Relaxed structures from a DFT study of AlEt3 adsorbed on Si(100)-(2×1), with one OH and one H on each dimer, and every OH on the same side of the row

They can include metastable forms and reference structures, such as a clean host or a free molecule. Learned potentials proposed many of the starting structures, and made any amorphous part.

A slab (AlC6H39O4Si56), relaxed in r2SCAN+rVV10 with the first 32 atoms held:
106
Lattice="10.8715 0 0 0 10.8715 0 0 0 32" pbc="T T F"
H 0.806 0.806 5.006
H 6.239 0.804 5
H 1.912 1.912 5.006
H 7.35 1.914 5
H 3.524 3.524 5.006
H 8.957 3.522 5
H 4.63 4.63 5.006
H 10.068 4.632 5
H 0.804 6.239 5
H 6.242 6.242 5.006
H 7.348 7.348 5.006
H 1.914 7.35 5
H 3.522 8.957 5
H 8.959 8.959 5.006
H 4.632 10.068 5
H 10.066 10.066 5.006
Si 0 0 5.928
Si 5.436 0 5.928
Si 2.718 2.718 5.928
Si 8.154 2.718 5.928
Si 0 5.436 5.928
Si 5.436 5.436 5.928
Si 2.718 8.154 5.928
Si 8.154 8.154 5.928
Si 4.077 1.359 7.287
Si 9.513 1.359 7.287
Si 1.359 4.077 7.287
Si 6.795 4.077 7.287
Si 4.077 6.795 7.287
Si 9.513 6.795 7.287
Si 1.359 9.513 7.287
Si 6.795 9.513 7.287
Si 8.134 0.026 8.643
Si 5.46 2.708 8.644
Si 10.848 2.737 8.645
Si 8.17 5.404 8.643
Si 2.697 5.463 8.645
Si 0.034 8.136 8.641
Si 5.41 8.174 8.644
Si 2.73 10.844 8.646
Si 1.344 1.347 9.929
Si 4.083 4.093 9.928
Si 6.777 6.775 9.918
Si 9.533 9.527 9.914
Si 6.801 1.372 10.073
Si 9.509 4.071 10.081
Si 1.371 6.806 10.085
Si 4.063 9.501 10.079
Si 2.743 2.692 11.209
Si 8.197 8.112 11.177
Si 10.862 0.002 11.288
Si 5.419 5.45 11.291
Si 5.427 0.005 11.438
Si 8.157 2.715 11.497
Si 0.011 5.434 11.455
Si 2.721 8.152 11.519
Si 6.889 9.423 12.586
Si 4.018 1.42 12.717
Si 1.442 3.984 12.654
Si 6.726 4.146 12.743
Si 9.461 6.858 12.709
Si 9.562 1.294 12.799
Si 4.12 6.722 12.83
Si 1.295 9.59 12.768
Si 2.22 0.533 13.949
Si 7.678 5.938 13.936
Si 6.008 7.681 13.88
Si 10.364 8.646 13.947
Si 8.604 10.303 13.918
Si 0.517 2.253 13.955
Si 4.946 3.195 13.95
Si 3.183 4.85 13.972
H 5.304 2.799 15.345
H 8.055 5.603 15.338
H 2.611 0.229 15.355
H 10.671 8.267 15.357
O 5.746 8.372 15.434
O 7.851 10.47 15.413
O 0.107 2.757 15.478
O 2.517 5.029 15.481
H 2.463 7.661 15.49
H 6.353 9.114 15.629
H 0.685 3.437 15.846
H 8.336 0.008 16.136
H 3.058 5.48 16.143
H 5.38 5.452 16.099
H 2.65 9.196 16.288
C 2.773 8.118 16.441
H 5.368 10.845 16.946
Al 4.666 7.799 16.956
C 5.235 5.889 17.103
H 0.773 7.895 17.361
H 7.335 6.389 17.479
H 4.484 5.241 17.578
C 1.825 7.668 17.564
H 1.878 6.59 17.748
H 6.939 4.724 17.893
C 6.549 5.747 17.889
C 5.031 10.547 17.947
H 3.949 10.703 17.963
H 6.481 8.979 18.335
C 5.388 9.087 18.272
H 2.076 8.155 18.511
H 5.469 0.393 18.649
H 6.414 6.052 18.929
H 5.034 8.849 19.283

A slab (AlC6H39O4Si56), relaxed in r2SCAN+rVV10 with the first 32 atoms held:
106
Lattice="10.8715 0 0 0 10.8715 0 0 0 32" pbc="T T F"
H 0.806 0.806 5.006
H 6.239 0.804 5
H 1.912 1.912 5.006
H 7.35 1.914 5
H 3.524 3.524 5.006
H 8.957 3.522 5
H 4.63 4.63 5.006
H 10.068 4.632 5
H 0.804 6.239 5
H 6.242 6.242 5.006
H 7.348 7.348 5.006
H 1.914 7.35 5
H 3.522 8.957 5
H 8.959 8.959 5.006
H 4.632 10.068 5
H 10.066 10.066 5.006
Si 0 0 5.928
Si 5.436 0 5.928
Si 2.718 2.718 5.928
Si 8.154 2.718 5.928
Si 0 5.436 5.928
Si 5.436 5.436 5.928
Si 2.718 8.154 5.928
Si 8.154 8.154 5.928
Si 4.077 1.359 7.287
Si 9.513 1.359 7.287
Si 1.359 4.077 7.287
Si 6.795 4.077 7.287
Si 4.077 6.795 7.287
Si 9.513 6.795 7.287
Si 1.359 9.513 7.287
Si 6.795 9.513 7.287
Si 8.131 0.017 8.645
Si 5.451 2.687 8.643
Si 10.851 2.747 8.646
Si 8.189 5.419 8.641
Si 2.69 5.457 8.643
Si 0.013 8.126 8.647
Si 5.416 8.179 8.643
Si 2.74 10.863 8.645
Si 1.365 1.378 9.931
Si 4.054 4.056 9.916
Si 6.817 6.81 9.913
Si 9.498 9.499 9.932
Si 6.791 1.35 10.077
Si 9.53 4.094 10.086
Si 1.345 6.782 10.083
Si 4.078 9.523 10.072
Si 5.474 5.395 11.168
Si 0.024 10.847 11.211
Si 2.698 2.736 11.298
Si 8.149 8.152 11.292
Si 8.168 2.717 11.443
Si 2.706 8.159 11.444
Si 0.008 5.438 11.531
Si 5.435 10.865 11.491
Si 4.174 6.705 12.586
Si 9.595 1.276 12.651
Si 4.006 1.421 12.739
Si 6.743 4.134 12.687
Si 1.293 9.574 12.724
Si 1.409 4.011 12.85
Si 9.452 6.874 12.784
Si 6.842 9.448 12.791
Si 4.974 3.204 13.925
Si 3.32 4.954 13.887
Si 7.643 5.911 13.935
Si 5.899 7.578 13.909
Si 8.656 10.424 13.945
Si 2.226 0.478 13.953
Si 0.463 2.134 13.979
Si 10.354 8.71 13.957
H 2.586 0.085 15.348
H 5.35 2.88 15.332
H 7.916 5.495 15.339
H 0.397 6.382 15.37
O 5.162 7.736 15.414
H 10.724 8.452 15.377
O 8.239 0.054 15.468
O 10.665 2.298 15.49
O 3.135 5.618 15.461
H 10.532 4.815 15.563
H 3.742 6.367 15.637
H 8.828 0.721 15.844
C 0.153 5.618 16.124
H 5.659 8.13 16.138
H 0.354 2.702 16.167
H 2.547 2.752 16.219
H 9.196 6.73 16.678
H 2.998 8.145 16.834
Al 1.92 5.169 16.921
C 10.041 6.208 17.143
C 2.41 3.253 17.193
H 4.528 3.675 17.548
H 1.421 8.241 17.582
H 1.627 2.67 17.701
H 9.617 5.426 17.779
H 10.524 6.928 17.809
C 2.46 7.959 17.77
C 3.712 3.102 17.998
H 4.051 2.065 18.074
C 2.578 6.497 18.233
H 3.626 6.278 18.48
H 2.855 8.672 18.501
H 3.587 3.483 19.014
H 2.046 6.382 19.186

A slab (AlC6H39O4Si56), relaxed in r2SCAN+rVV10 with the first 32 atoms held:
106
Lattice="10.8715 0 0 0 10.8715 0 0 0 32" pbc="T T F"
H 0.806 0.806 5.006
H 6.239 0.804 5
H 1.912 1.912 5.006
H 7.35 1.914 5
H 3.524 3.524 5.006
H 8.957 3.522 5
H 4.63 4.63 5.006
H 10.068 4.632 5
H 0.804 6.239 5
H 6.242 6.242 5.006
H 7.348 7.348 5.006
H 1.914 7.35 5
H 3.522 8.957 5
H 8.959 8.959 5.006
H 4.632 10.068 5
H 10.066 10.066 5.006
Si 0 0 5.928
Si 5.436 0 5.928
Si 2.718 2.718 5.928
Si 8.154 2.718 5.928
Si 0 5.436 5.928
Si 5.436 5.436 5.928
Si 2.718 8.154 5.928
Si 8.154 8.154 5.928
Si 4.077 1.359 7.287
Si 9.513 1.359 7.287
Si 1.359 4.077 7.287
Si 6.795 4.077 7.287
Si 4.077 6.795 7.287
Si 9.513 6.795 7.287
Si 1.359 9.513 7.287
Si 6.795 9.513 7.287
Si 8.128 0.021 8.646
Si 5.452 2.687 8.643
Si 10.851 2.744 8.645
Si 8.187 5.418 8.641
Si 2.692 5.456 8.644
Si 0.011 8.127 8.644
Si 5.415 8.181 8.643
Si 2.742 10.863 8.645
Si 1.366 1.376 9.93
Si 4.06 4.058 9.919
Si 6.814 6.809 9.912
Si 9.496 9.501 9.927
Si 6.788 1.353 10.083
Si 9.523 4.086 10.084
Si 1.346 6.786 10.078
Si 4.084 9.528 10.075
Si 5.481 5.395 11.178
Si 0.023 10.845 11.207
Si 2.704 2.733 11.293
Si 8.14 8.158 11.285
Si 2.71 8.162 11.438
Si 5.436 -0.001 11.505
Si 8.161 2.715 11.456
Si 0.002 5.436 11.512
Si 4.173 6.708 12.584
Si 9.591 1.263 12.652
Si 6.742 4.14 12.713
Si 1.298 9.575 12.715
Si 4.004 1.43 12.755
Si 1.404 4.013 12.824
Si 9.444 6.871 12.758
Si 6.846 9.447 12.803
Si 4.958 3.225 13.946
Si 3.29 4.97 13.882
Si 5.888 7.582 13.921
Si 10.376 8.676 13.945
Si 2.213 0.484 13.954
Si 0.453 2.15 13.962
Si 7.651 5.926 13.952
Si 8.675 10.401 13.959
H 2.564 0.083 15.348
H 10.772 8.341 15.341
H 5.339 2.906 15.352
H 7.978 5.549 15.36
O 3.038 5.674 15.43
O 5.126 7.746 15.413
O 8.266 0.034 15.483
O 10.64 2.366 15.458
H 0.069 5.806 15.565
H 3.656 6.413 15.612
H 8.844 0.714 15.851
H 2.431 2.628 16.064
H 0.3 2.832 16.116
H 5.638 8.058 16.166
C 0.15 5.509 16.624
H 10.347 4.648 16.71
C 2.565 3.139 17.032
Al 2.057 5.068 17.011
H 3.652 3.106 17.185
H 9.46 6.949 17.222
C 10.469 6.634 17.512
H 0.23 7.525 17.487
H 5.027 5.817 17.556
H 2.918 7.264 17.986
H 2.188 1.264 18.141
H 0.797 2.336 18.083
C 1.891 2.317 18.143
C 3.002 6.217 18.317
C 4.483 5.857 18.507
H 10.419 6.319 18.557
H 4.595 4.867 18.958
H 2.143 2.721 19.127
H 5.02 6.562 19.15
H 2.499 6.204 19.291

A slab (AlC6H39O4Si56), relaxed in r2SCAN+rVV10 with the first 32 atoms held:
106
Lattice="10.8715 0 0 0 10.8715 0 0 0 32" pbc="T T F"
H 0.806 0.806 5.006
H 6.239 0.804 5
H 1.912 1.912 5.006
H 7.35 1.914 5
H 3.524 3.524 5.006
H 8.957 3.522 5
H 4.63 4.63 5.006
H 10.068 4.632 5
H 0.804 6.239 5
H 6.242 6.242 5.006
H 7.348 7.348 5.006
H 1.914 7.35 5
H 3.522 8.957 5
H 8.959 8.959 5.006
H 4.632 10.068 5
H 10.066 10.066 5.006
Si 0 0 5.928
Si 5.436 0 5.928
Si 2.718 2.718 5.928
Si 8.154 2.718 5.928
Si 0 5.436 5.928
Si 5.436 5.436 5.928
Si 2.718 8.154 5.928
Si 8.154 8.154 5.928
Si 4.077 1.359 7.287
Si 9.513 1.359 7.287
Si 1.359 4.077 7.287
Si 6.795 4.077 7.287
Si 4.077 6.795 7.287
Si 9.513 6.795 7.287
Si 1.359 9.513 7.287
Si 6.795 9.513 7.287
Si 8.129 0.02 8.646
Si 5.453 2.686 8.643
Si 10.852 2.743 8.645
Si 8.188 5.418 8.641
Si 2.693 5.456 8.644
Si 0.012 8.128 8.645
Si 5.414 8.18 8.642
Si 2.742 10.862 8.645
Si 1.367 1.375 9.931
Si 4.062 4.058 9.918
Si 6.813 6.809 9.91
Si 9.497 9.501 9.928
Si 6.788 1.351 10.084
Si 9.524 4.084 10.083
Si 1.347 6.787 10.077
Si 4.084 9.526 10.076
Si 5.481 5.396 11.178
Si 0.023 10.845 11.211
Si 2.708 2.731 11.292
Si 8.139 8.157 11.283
Si 2.711 8.161 11.441
Si 8.164 2.713 11.456
Si 0.005 5.435 11.509
Si 5.436 10.869 11.506
Si 4.174 6.706 12.588
Si 9.593 1.263 12.657
Si 6.745 4.139 12.709
Si 1.298 9.575 12.72
Si 4.003 1.426 12.757
Si 1.409 4.013 12.819
Si 9.444 6.869 12.753
Si 6.847 9.445 12.803
Si 4.965 3.221 13.941
Si 3.296 4.965 13.885
Si 5.891 7.58 13.922
Si 10.376 8.67 13.945
Si 2.208 0.487 13.959
Si 0.452 2.161 13.964
Si 7.653 5.923 13.95
Si 8.676 10.398 13.961
H 5.36 2.903 15.342
H 10.765 8.321 15.341
H 2.562 0.08 15.351
H 7.985 5.548 15.358
O 3.052 5.657 15.44
O 5.131 7.742 15.415
O 8.262 0.026 15.485
O 10.636 2.412 15.452
H 3.666 6.4 15.618
H 0.066 5.647 15.722
H 8.829 0.713 15.856
H 2.469 2.587 15.983
H 0.274 2.927 16.091
H 5.647 8.044 16.17
C 0.249 5.447 16.791
C 2.645 3.045 16.97
H 10.437 4.622 17.033
H 3.735 2.98 17.089
Al 2.17 4.98 17.053
H 5.174 5.685 17.437
H 9.667 6.992 17.408
H 0.471 7.531 17.441
C 10.693 6.669 17.619
H 2.268 1.129 18.001
H 0.889 2.217 18.017
C 1.983 2.184 18.057
H 3.115 7.122 18.08
C 3.207 6.058 18.349
C 4.693 5.673 18.423
H 10.75 6.456 18.689
H 4.821 4.659 18.808
H 2.261 2.538 19.053
H 5.279 6.335 19.07
H 2.769 5.998 19.353

The free adsorbate (AlC6H15), relaxed in r2SCAN+rVV10:
22
AlC6H15
Al 0.091 -0.166 -0.353
C -2.777 -0.01 -0.078
C -1.675 0.188 -1.138
H -2.64 0.651 0.783
H -3.776 0.192 -0.474
H -2.791 -1.034 0.306
H -1.733 1.21 -1.528
H -1.872 -0.472 -1.989
C 2.162 -2.194 0.345
C 0.855 -1.973 -0.428
H 2.04 -1.98 1.409
H 2.529 -3.221 0.263
H 2.957 -1.538 -0.016
H 0.996 -2.237 -1.485
H 0.09 -2.682 -0.083
C 0.453 2.668 0.494
C 1.037 1.256 0.619
H 0.448 3.01 -0.544
H -0.582 2.708 0.84
H 1.015 3.407 1.073
H 1.081 0.963 1.678
H 2.089 1.253 0.306
